Relaxed structures from a DFT study of BBr3 adsorbed on W(110)

They can include metastable forms and reference structures, such as a clean host or a free molecule. Learned potentials proposed many of the starting structures, and made any amorphous part.

A slab (BBr3W64), relaxed in rev-vdW-DF2 with the first 32 atoms held:
68
Lattice="10.9878 0 0 -3.6626 10.3594 0 0 0 25" pbc="T T F"
W 0 0 6
W 2.747 0 6
W 5.494 0 6
W 8.241 0 6
W -0.916 2.59 6
W 1.831 2.59 6
W 4.578 2.59 6
W 7.325 2.59 6
W -1.831 5.18 6
W 0.916 5.18 6
W 3.663 5.18 6
W 6.41 5.18 6
W -2.747 7.769 6
W 0 7.769 6
W 2.747 7.769 6
W 5.494 7.769 6
W 0.916 1.295 8.243
W 3.663 1.295 8.243
W 6.41 1.295 8.243
W 9.156 1.295 8.243
W 0 3.885 8.243
W 2.747 3.885 8.243
W 5.494 3.885 8.243
W 8.241 3.885 8.243
W -0.916 6.475 8.243
W 1.831 6.475 8.243
W 4.578 6.475 8.243
W 7.325 6.475 8.243
W -1.831 9.064 8.243
W 0.916 9.064 8.243
W 3.663 9.064 8.243
W 6.41 9.064 8.243
W 2.747 0 10.483
W 5.493 0.002 10.49
W 8.24 0 10.492
W -0.916 2.59 10.489
W 1.825 2.593 10.491
W 4.579 2.589 10.483
W 7.323 2.59 10.49
W -1.826 5.175 10.491
W 0.915 5.18 10.486
W 3.657 5.185 10.491
W 6.409 5.18 10.483
W -2.748 7.77 10.483
W 0.006 7.766 10.491
W 2.747 7.769 10.489
W 5.495 7.769 10.489
W -3.662 10.358 10.489
W 0.916 1.281 12.648
W 2.767 3.87 12.629
W 8.226 3.881 12.648
W -0.938 6.49 12.628
W 4.592 6.478 12.648
W 0.914 9.079 12.648
W 3.661 1.294 12.659
W 6.407 1.296 12.659
W 9.149 1.286 12.656
W 0.002 3.888 12.713
W 5.493 3.886 12.659
W 1.829 6.471 12.712
W 7.325 6.473 12.659
W -1.83 9.065 12.658
W 3.668 9.074 12.656
W 6.411 9.063 12.659
Br -0.063 3.806 15.472
Br 1.879 6.558 15.474
B 0.908 5.181 16.426
Br 0.902 5.183 18.321

A slab (BBr3W64), relaxed in rev-vdW-DF2 with the first 32 atoms held:
68
Lattice="10.9878 0 0 -3.6626 10.3594 0 0 0 25" pbc="T T F"
W 0 0 6
W 2.747 0 6
W 5.494 0 6
W 8.241 0 6
W -0.916 2.59 6
W 1.831 2.59 6
W 4.578 2.59 6
W 7.325 2.59 6
W -1.831 5.18 6
W 0.916 5.18 6
W 3.663 5.18 6
W 6.41 5.18 6
W -2.747 7.769 6
W 0 7.769 6
W 2.747 7.769 6
W 5.494 7.769 6
W 0.916 1.295 8.243
W 3.663 1.295 8.243
W 6.41 1.295 8.243
W 9.156 1.295 8.243
W 0 3.885 8.243
W 2.747 3.885 8.243
W 5.494 3.885 8.243
W 8.241 3.885 8.243
W -0.916 6.475 8.243
W 1.831 6.475 8.243
W 4.578 6.475 8.243
W 7.325 6.475 8.243
W -1.831 9.064 8.243
W 0.916 9.064 8.243
W 3.663 9.064 8.243
W 6.41 9.064 8.243
W 0.005 0.004 10.476
W 8.244 0.001 10.499
W -0.917 2.596 10.489
W 1.835 2.587 10.497
W 4.589 2.582 10.492
W 7.326 2.603 10.472
W 0.91 5.179 10.489
W 3.661 5.174 10.476
W 6.4 5.19 10.498
W 9.148 5.186 10.487
W -0.012 7.764 10.472
W 2.747 7.766 10.499
W 5.485 7.776 10.488
W 8.228 7.775 10.498
W -0.905 10.351 10.492
W 1.843 10.351 10.498
W 0.926 1.311 12.645
W 9.167 1.34 12.63
W 5.493 3.841 12.649
W 2.735 3.87 12.645
W 8.222 3.902 12.649
W 1.792 6.449 12.63
W -0.938 6.487 12.649
W -1.79 9.08 12.649
W 3.627 1.32 12.658
W 6.42 1.301 12.685
W -0.014 3.894 12.661
W 4.542 6.415 12.717
W 7.317 6.481 12.663
W 3.724 9.021 12.7
W 0.913 9.052 12.686
W 6.454 9.118 12.717
B 5.247 7.944 14.242
Br 2.367 9.98 14.789
Br 4.466 6.424 15.452
Br 6.418 9.188 15.452

A slab (BBr3W64), relaxed in rev-vdW-DF2 with the first 32 atoms held:
68
Lattice="10.9878 0 0 -3.6626 10.3594 0 0 0 25" pbc="T T F"
W 0 0 6
W 2.747 0 6
W 5.494 0 6
W 8.241 0 6
W -0.916 2.59 6
W 1.831 2.59 6
W 4.578 2.59 6
W 7.325 2.59 6
W -1.831 5.18 6
W 0.916 5.18 6
W 3.663 5.18 6
W 6.41 5.18 6
W -2.747 7.769 6
W 0 7.769 6
W 2.747 7.769 6
W 5.494 7.769 6
W 0.916 1.295 8.243
W 3.663 1.295 8.243
W 6.41 1.295 8.243
W 9.156 1.295 8.243
W 0 3.885 8.243
W 2.747 3.885 8.243
W 5.494 3.885 8.243
W 8.241 3.885 8.243
W -0.916 6.475 8.243
W 1.831 6.475 8.243
W 4.578 6.475 8.243
W 7.325 6.475 8.243
W -1.831 9.064 8.243
W 0.916 9.064 8.243
W 3.663 9.064 8.243
W 6.41 9.064 8.243
W 0.012 0.015 10.456
W 8.237 0.008 10.501
W 1.821 2.583 10.476
W 4.582 2.586 10.497
W 7.322 2.608 10.476
W 10.067 2.598 10.488
W 0.911 5.174 10.489
W 3.654 5.162 10.471
W 6.397 5.188 10.509
W 9.141 5.188 10.492
W -0.011 7.763 10.475
W 2.747 7.77 10.506
W 5.49 7.784 10.48
W 8.237 7.773 10.497
W -0.903 10.352 10.492
W 1.847 10.351 10.501
W 0.905 1.292 12.635
W 3.612 1.304 12.633
W 9.157 1.326 12.641
W 1.765 6.492 12.637
W 6.409 1.296 12.685
W 5.553 3.818 12.687
W -0.002 3.901 12.654
W 2.714 3.89 12.667
W 8.228 3.913 12.652
W 4.527 6.445 12.702
W -0.944 6.485 12.653
W 7.298 6.524 12.708
W -1.808 9.07 12.659
W 0.916 9.057 12.694
W 6.449 9.127 12.656
W 3.756 8.99 12.753
B 5.49 7.813 14.133
Br 4.195 4.689 14.764
Br 2.373 9.989 14.786
Br 5.716 7.841 16.072

A slab (BBr3W64), relaxed in rev-vdW-DF2 with the first 32 atoms held:
68
Lattice="10.9878 0 0 -3.6626 10.3594 0 0 0 25" pbc="T T F"
W 0 0 6
W 2.747 0 6
W 5.494 0 6
W 8.241 0 6
W -0.916 2.59 6
W 1.831 2.59 6
W 4.578 2.59 6
W 7.325 2.59 6
W -1.831 5.18 6
W 0.916 5.18 6
W 3.663 5.18 6
W 6.41 5.18 6
W -2.747 7.769 6
W 0 7.769 6
W 2.747 7.769 6
W 5.494 7.769 6
W 0.916 1.295 8.243
W 3.663 1.295 8.243
W 6.41 1.295 8.243
W 9.156 1.295 8.243
W 0 3.885 8.243
W 2.747 3.885 8.243
W 5.494 3.885 8.243
W 8.241 3.885 8.243
W -0.916 6.475 8.243
W 1.831 6.475 8.243
W 4.578 6.475 8.243
W 7.325 6.475 8.243
W -1.831 9.064 8.243
W 0.916 9.064 8.243
W 3.663 9.064 8.243
W 6.41 9.064 8.243
W -0.005 0.014 10.498
W 2.741 0.002 10.486
W -0.903 2.604 10.479
W 1.826 2.589 10.495
W 4.584 2.579 10.479
W 7.332 2.588 10.487
W -1.834 5.188 10.494
W 0.913 5.199 10.477
W 3.658 5.158 10.462
W 6.403 5.185 10.487
W -0.002 7.773 10.485
W 2.758 7.756 10.491
W 5.49 7.774 10.501
W 8.234 7.778 10.49
W 1.836 10.346 10.497
W 4.568 10.352 10.503
W 2.76 3.885 12.627
W 5.493 3.876 12.644
W 8.184 3.922 12.647
W 1.826 6.475 12.631
W 0.98 1.256 12.687
W 3.664 1.299 12.652
W 6.397 1.297 12.698
W 9.16 1.346 12.703
W -0.009 3.909 12.667
W 4.578 6.426 12.666
W -0.919 6.472 12.659
W 7.363 6.47 12.663
W -1.85 9.06 12.657
W 0.906 9.06 12.653
W 3.616 9.069 12.746
W 6.429 9.063 12.691
B 7.869 0.411 14.203
Br -0.285 2.26 14.768
Br 5.044 7.832 14.801
Br 7.692 0.545 16.131

A slab (BBr3W64), relaxed in rev-vdW-DF2 with the first 32 atoms held:
68
Lattice="10.9878 0 0 -3.6626 10.3594 0 0 0 25" pbc="T T F"
W 0 0 6
W 2.747 0 6
W 5.494 0 6
W 8.241 0 6
W -0.916 2.59 6
W 1.831 2.59 6
W 4.578 2.59 6
W 7.325 2.59 6
W -1.831 5.18 6
W 0.916 5.18 6
W 3.663 5.18 6
W 6.41 5.18 6
W -2.747 7.769 6
W 0 7.769 6
W 2.747 7.769 6
W 5.494 7.769 6
W 0.916 1.295 8.243
W 3.663 1.295 8.243
W 6.41 1.295 8.243
W 9.156 1.295 8.243
W 0 3.885 8.243
W 2.747 3.885 8.243
W 5.494 3.885 8.243
W 8.241 3.885 8.243
W -0.916 6.475 8.243
W 1.831 6.475 8.243
W 4.578 6.475 8.243
W 7.325 6.475 8.243
W -1.831 9.064 8.243
W 0.916 9.064 8.243
W 3.663 9.064 8.243
W 6.41 9.064 8.243
W 0.003 0.012 10.476
W 5.497 0.013 10.475
W 8.245 0.006 10.49
W 1.822 2.574 10.456
W 4.574 2.593 10.497
W 7.313 2.602 10.491
W 10.063 2.592 10.489
W 0.908 5.181 10.501
W 3.648 5.18 10.48
W 6.399 5.189 10.509
W 9.139 5.177 10.476
W -2.742 7.767 10.497
W 0.014 7.758 10.501
W 2.747 7.77 10.506
W 5.509 7.784 10.472
W -0.904 10.351 10.492
W 0.916 1.306 12.635
W -0.029 3.875 12.641
W -1.856 9.109 12.633
W 3.625 9.121 12.637
W 3.665 1.271 12.659
W 6.391 1.319 12.653
W 9.142 1.292 12.654
W 2.702 3.827 12.656
W 5.439 3.893 12.707
W 8.21 3.887 12.651
W 7.409 6.441 12.686
W -0.916 6.474 12.685
W 4.589 6.532 12.702
W 0.924 9.067 12.694
W 6.394 9.093 12.668
W 1.933 6.412 12.753
B 3.622 5.167 14.133
Br 0.531 7.383 14.786
Br 6.136 7.431 14.764
Br 3.675 4.946 16.072
